Relaxed structures: P-4m2 InGaSb2(100) [zincblende (110)] on F-43m AlAs(110)

3 cells of InGaSb2(100) on 4 of AlAs(110), with [011] along [1-10]; the film is strained by +4.1% and +2.4% in the plane and −1.8% along its normal. The learned potential PET-MAD placed the film on the substrate, for up to three pairs of terminations. DFT then relaxed up to 6 Å on each side of the interface, with the rest of the substrate held and the rest of the film rigid, and the same atoms of each slab alone.

The strained slab of P-4m2 InGaSb2(100) [zincblende (110)] alone (15 Ga, 15 In and 30 Sb atoms), relaxed in r2SCAN+rVV10:
60
Lattice="8.0146 0 0 0 11.3344 0 0 0 33.6" pbc="T T F"
Sb 0.417 1.884 6.768
Sb 5.759 5.662 6.767
Sb 3.088 9.44 6.767
Ga 2.695 0.661 7.601
Ga 0.023 4.44 7.6
Ga 5.367 8.218 7.601
In 7.098 0.939 9.109
In 4.426 4.717 9.109
In 1.755 8.495 9.109
Sb 4.385 1.855 9.268
Sb 1.713 5.633 9.268
Sb 7.056 9.411 9.268
Ga 3.056 0.922 11.422
Sb 0.498 1.95 11.369
Ga 0.384 4.701 11.422
Sb 5.841 5.728 11.369
Ga 5.727 8.479 11.422
Sb 3.169 9.506 11.369
In 7.06 0.929 13.586
Sb 4.344 1.838 13.581
In 4.389 4.707 13.586
Sb 1.673 5.617 13.581
In 1.717 8.485 13.586
Sb 7.016 9.395 13.581
Ga 3.064 0.933 15.765
Sb 0.518 1.967 15.769
Ga 0.392 4.711 15.765
Sb 5.862 5.745 15.769
Ga 5.735 8.489 15.765
Sb 3.19 9.523 15.769
Sb 4.344 1.838 17.948
Sb 1.673 5.617 17.948
Sb 7.016 9.395 17.948
In 7.06 0.929 17.953
In 4.389 4.707 17.953
In 1.717 8.485 17.953
Ga 3.064 0.933 20.132
Sb 0.518 1.967 20.136
Ga 0.392 4.711 20.132
Sb 5.862 5.745 20.136
Ga 5.735 8.489 20.132
Sb 3.19 9.523 20.136
In 7.06 0.929 22.32
Sb 4.344 1.838 22.315
In 4.389 4.707 22.32
Sb 1.673 5.617 22.315
In 1.717 8.485 22.32
Sb 7.016 9.395 22.315
Ga 3.091 0.951 24.538
Sb 0.562 1.998 24.5
Ga 0.419 4.729 24.538
Sb 5.905 5.776 24.5
Ga 5.763 8.507 24.538
Sb 3.234 9.555 24.5
In 6.689 0.669 26.089
In 4.017 4.447 26.089
In 1.346 8.225 26.089
Sb 4.2 1.742 26.834
Sb 1.528 5.52 26.834
Sb 6.871 9.298 26.834

The interface (36 Al, 36 As, 15 Ga, 15 In and 30 Sb atoms), relaxed in r2SCAN+rVV10:
132
Lattice="8.0146 0 0 0 11.3344 0 0 0 51.84" pbc="T T F"
As 2 4.08 6.725
As 6.007 4.08 6.725
As 2 9.747 6.725
As 6.007 9.747 6.725
Al 4.004 5.238 7.404
Al 8.011 5.238 7.404
Al 4.004 10.906 7.404
Al 8.011 10.906 7.404
Al 2.004 2.849 8.847
Al 6.012 2.849 8.847
Al 2.004 8.516 8.847
Al 6.012 8.516 8.847
As -0.001 1.425 8.96
As 4.007 1.425 8.96
As -0.001 7.093 8.96
As 4.007 7.093 8.96
As 2.005 4.222 10.924
As 6.012 4.222 10.924
As 2.005 9.889 10.924
As 6.012 9.889 10.924
Al 0.002 5.653 10.963
Al 4.009 5.653 10.963
Al 0.002 11.32 10.963
Al 4.009 11.32 10.963
As 0 1.417 12.946
As 4.007 1.417 12.946
Al 2.004 2.834 12.946
Al 6.011 2.834 12.946
As 0 7.084 12.946
As 4.007 7.084 12.946
Al 2.004 8.501 12.946
Al 6.011 8.501 12.946
Al 0 0 14.95
Al 4.007 0 14.95
As 2.004 4.25 14.95
As 6.011 4.25 14.95
Al 0 5.667 14.95
Al 4.007 5.667 14.95
As 2.004 9.918 14.95
As 6.011 9.918 14.95
As 0 1.417 16.954
As 4.007 1.417 16.954
Al 2.004 2.834 16.954
Al 6.011 2.834 16.954
As 0 7.084 16.954
As 4.007 7.084 16.954
Al 2.004 8.501 16.954
Al 6.011 8.501 16.954
Al 4 0.015 18.922
Al 8 5.647 18.927
As 2 9.939 18.907
Al 8.005 0.024 18.995
As 6.037 4.188 18.998
As 2.003 4.251 18.965
Al 4.048 5.62 18.95
As 5.998 9.93 18.973
As 8.007 7.131 20.848
Al 2.086 8.385 20.787
As 3.973 1.514 20.904
Al 6.049 2.787 21.05
Al 1.938 2.906 21.023
As 4.08 7.004 20.953
Al 6.009 8.541 21.014
As 0.029 1.378 21.083
Al 4.067 10.914 22.28
As 2.109 9.64 22.818
Al 7.918 5.815 22.881
As 5.934 4.308 22.997
As 1.906 4.351 23.017
Al 0.155 11.105 22.983
Al 3.914 5.77 23.097
As 6.044 9.84 23.136
In 7.123 6.977 25.144
In 1.304 3.116 25.3
In 3.646 9.99 25.261
Sb 1.216 0.309 25.427
Sb 4.245 7.242 25.373
Sb 6.644 4.027 25.564
Sb 5.369 0.045 27.228
Ga 5.226 2.758 27.427
Sb 2.795 3.955 27.503
Ga 2.811 6.653 27.529
Sb 0.325 7.863 27.479
Ga 7.965 10.584 27.519
Sb 6.595 3.791 29.541
In 6.75 6.687 29.538
In 1.295 2.894 29.634
In 4.027 10.477 29.559
Sb 1.295 0.057 29.654
Sb 4.041 7.616 29.663
Sb 5.482 0.158 31.784
Ga 5.356 2.902 31.779
Sb 2.811 3.936 31.784
Ga 2.684 6.68 31.779
Sb 0.139 7.715 31.784
Ga 0.013 10.458 31.779
Sb 1.293 0.03 33.963
In 1.338 2.898 33.968
Sb 6.636 3.808 33.963
In 6.681 6.676 33.968
Sb 3.965 7.586 33.963
In 4.009 10.454 33.968
Ga 5.356 2.902 36.146
Ga 2.684 6.68 36.146
Ga 0.013 10.458 36.146
Sb 5.482 0.158 36.151
Sb 2.811 3.936 36.151
Sb 0.139 7.715 36.151
Sb 1.293 0.03 38.33
In 1.338 2.898 38.335
Sb 6.636 3.808 38.33
In 6.681 6.676 38.335
Sb 3.965 7.586 38.33
In 4.009 10.454 38.335
Sb 5.482 0.158 40.518
Ga 5.356 2.902 40.513
Sb 2.811 3.936 40.518
Ga 2.684 6.68 40.513
Sb 0.139 7.715 40.518
Ga 0.013 10.458 40.513
Sb 1.347 0.065 42.648
Sb 6.69 3.843 42.648
Sb 4.018 7.621 42.648
In 1.389 2.927 42.79
In 6.732 6.705 42.79
In 4.06 10.483 42.79
Ga 4.995 2.658 44.297
Ga 2.324 6.436 44.297
Ga 7.667 10.214 44.297
Sb 5.389 0.098 45.131
Sb 2.717 3.876 45.131
Sb 0.046 7.654 45.131

The strained slab of P-4m2 InGaSb2(100) [zincblende (110)] alone (15 Ga, 15 In and 30 Sb atoms), relaxed in r2SCAN+rVV10:
60
Lattice="8.0146 0 0 0 11.3344 0 0 0 33.6" pbc="T T F"
Sb 6.498 3.709 6.787
Sb 3.828 7.487 6.787
Sb 1.155 11.265 6.787
In 0.993 2.65 7.499
In 6.337 6.429 7.498
In 3.665 10.207 7.498
Sb 5.536 0.197 9.095
Ga 5.406 2.938 9.088
Sb 2.864 3.975 9.095
Ga 2.735 6.716 9.087
Sb 0.193 7.753 9.096
Ga 0.063 10.494 9.087
Sb 1.294 0.041 11.304
In 1.358 2.918 11.285
Sb 6.637 3.819 11.304
In 6.7 6.695 11.285
Sb 3.966 7.598 11.304
In 4.029 10.474 11.285
Sb 5.486 0.175 13.482
Ga 5.36 2.919 13.478
Sb 2.815 3.953 13.482
Ga 2.688 6.697 13.478
Sb 0.143 7.731 13.482
Ga 0.017 10.475 13.478
Sb 1.297 0.046 15.661
In 1.342 2.914 15.666
Sb 6.64 3.825 15.661
In 6.685 6.693 15.666
Sb 3.969 7.603 15.661
In 4.013 10.471 15.666
Sb 5.486 0.175 17.849
Ga 5.36 2.919 17.845
Sb 2.815 3.953 17.849
Ga 2.688 6.697 17.845
Sb 0.143 7.731 17.849
Ga 0.017 10.475 17.845
Sb 1.297 0.046 20.028
In 1.342 2.914 20.033
Sb 6.64 3.825 20.028
In 6.685 6.693 20.033
Sb 3.969 7.603 20.028
In 4.013 10.471 20.033
Sb 5.486 0.175 22.216
Ga 5.36 2.919 22.212
Sb 2.815 3.953 22.216
Ga 2.688 6.697 22.212
Sb 0.143 7.731 22.216
Ga 0.017 10.475 22.212
Sb 1.351 0.082 24.347
Sb 6.694 3.86 24.347
Sb 4.022 7.638 24.347
In 1.393 2.944 24.488
In 6.736 6.722 24.488
In 4.064 10.5 24.488
Ga 5 2.675 25.995
Ga 2.328 6.453 25.995
Ga 7.671 10.231 25.995
Sb 5.393 0.115 26.829
Sb 2.721 3.893 26.829
Sb 0.05 7.671 26.829
